Relaxed surfaces of CaCu3Al2 (Cmmm)

Miller indices refer to the conventional cell with roughly a = 5.3 Å, b = 8.9 Å, c = 4.1 Å. A slab's termination, or an adsorbate's site, needn't be the most stable one. Unless it was free, the lattice is the bulk crystal's, which may come from another functional.

A (010) slab (4 Al, 2 Ca and 6 Cu atoms), relaxed in r2SCAN with the first 6 atoms held:
12
Lattice="4.0994 0 0 0 5.2611 0 0 0 22.4791" pbc="T T F"
Cu 0 0 6.562
Al 2.05 1.321 7.014
Al 2.05 3.94 7.014
Cu 0 2.631 7.473
Ca 0 0 9.253
Cu 2.05 2.631 9.253
Cu 0 2.631 10.783
Al 2.05 1.336 11.474
Al 2.05 3.925 11.474
Cu 0 0 12.204
Cu 2.05 0 13.564
Ca 0 2.631 13.765

A (010) slab (4 Al, 2 Ca and 6 Cu atoms), relaxed in r2SCAN with the first 6 atoms held:
12
Lattice="4.0994 0 0 0 5.2611 0 0 0 22.4791" pbc="T T F"
Ca 0 2.631 6.227
Cu 2.05 0 6.402
Cu 0 0 7.763
Al 2.05 1.315 8.493
Al 2.05 3.946 8.493
Cu 0 2.631 9.253
Ca 0 0 10.69
Cu 2.05 2.631 10.761
Cu 0 2.631 12.514
Al 2.05 1.32 12.969
Al 2.05 3.941 12.969
Cu 0 0 13.397

A (010) slab with H added as an adsorbate (8 Al, 4 Ca, 12 Cu and 1 H atoms), relaxed in r2SCAN with the first 12 atoms held:
25
Lattice="4.0994 5.2611 0 -4.0994 5.2611 0 0 0 22.4791" pbc="T T F"
Cu 0 0 6.562
Cu 0 5.261 6.562
Al -2.05 3.94 7.014
Al 2.05 3.94 7.014
Al -2.05 6.583 7.014
Al 2.05 6.583 7.014
Cu 0 2.631 7.473
Cu 0 7.892 7.473
Ca 0 0 9.253
Cu -2.05 2.631 9.253
Cu 2.05 2.631 9.253
Ca 0 5.261 9.253
Cu 0.023 2.606 10.819
Cu -0.023 7.867 10.819
Al -2.05 3.946 11.384
Al 2.05 3.916 11.478
Al 2.05 6.616 11.487
Al -2.05 6.579 11.675
Cu -0.004 0.019 12.186
Cu 0.004 5.28 12.186
Cu 2.05 5.234 13.549
Cu -2.05 5.022 13.643
Ca -0.117 2.697 13.803
Ca 0.117 7.958 13.803
H -2.05 3.815 14.738

A (010) slab with H added as an adsorbate (8 Al, 4 Ca, 12 Cu and 1 H atoms), relaxed in r2SCAN with the first 12 atoms held:
25
Lattice="4.0994 5.2611 0 -4.0994 5.2611 0 0 0 22.4791" pbc="T T F"
Cu 0 0 6.562
Cu 0 5.261 6.562
Al -2.05 3.94 7.014
Al 2.05 3.94 7.014
Al -2.05 6.583 7.014
Al 2.05 6.583 7.014
Cu 0 2.631 7.473
Cu 0 7.892 7.473
Ca 0 0 9.253
Cu -2.05 2.631 9.253
Cu 2.05 2.631 9.253
Ca 0 5.261 9.253
Cu -0.009 2.592 10.774
Cu -0.009 7.93 10.774
Al -2.035 3.93 11.443
Al -2.035 6.592 11.443
Al 2.01 3.935 11.467
Al 2.01 6.587 11.467
Cu 4.065 5.261 12.168
Cu -0.053 5.261 12.289
Cu -2.12 5.261 13.568
Cu 1.986 5.261 13.57
Ca -0.006 2.608 13.739
Ca -0.006 7.914 13.739
H -3.758 5.261 13.955

A (010) slab with N added as an adsorbate (8 Al, 4 Ca, 12 Cu and 1 N atoms), relaxed in r2SCAN with the first 12 atoms held:
25
Lattice="4.0994 5.2611 0 -4.0994 5.2611 0 0 0 22.4791" pbc="T T F"
Cu 0 0 6.562
Cu 0 5.261 6.562
Al -2.05 3.94 7.014
Al 2.05 3.94 7.014
Al -2.05 6.583 7.014
Al 2.05 6.583 7.014
Cu 0 2.631 7.473
Cu 0 7.892 7.473
Ca 0 0 9.253
Cu -2.05 2.631 9.253
Cu 2.05 2.631 9.253
Ca 0 5.261 9.253
Cu 0.029 2.631 10.683
Cu -0.029 7.892 10.683
Al 2.05 3.934 11.464
Al -2.05 6.589 11.464
Al -2.05 3.89 11.572
Al 2.05 6.633 11.572
Cu 0 0 12.15
Cu 0 5.261 12.15
N -2.05 2.631 13.004
Cu 2.05 5.089 13.576
Cu -2.05 5.434 13.576
Ca 0.031 2.631 13.789
Ca -0.031 7.892 13.789

A (010) slab with N added as an adsorbate (8 Al, 4 Ca, 12 Cu and 1 N atoms), relaxed in r2SCAN with the first 12 atoms held:
25
Lattice="4.0994 5.2611 0 -4.0994 5.2611 0 0 0 22.4791" pbc="T T F"
Cu 0 0 6.562
Cu 0 5.261 6.562
Al -2.05 3.94 7.014
Al 2.05 3.94 7.014
Al -2.05 6.583 7.014
Al 2.05 6.583 7.014
Cu 0 2.631 7.473
Cu 0 7.892 7.473
Ca 0 0 9.253
Cu -2.05 2.631 9.253
Cu 2.05 2.631 9.253
Ca 0 5.261 9.253
Cu 0 2.743 10.809
Cu 0 7.776 10.811
Al -2.143 3.922 11.523
Al 2.143 3.922 11.523
Al -2.143 6.593 11.52
Al 2.143 6.593 11.52
Cu 0 5.257 11.992
Cu 0 10.518 12.523
Cu -1.869 5.257 13.647
Cu 1.869 5.257 13.647
Ca 0 2.883 13.845
Ca 0 7.628 13.848
N 0 5.255 14.107
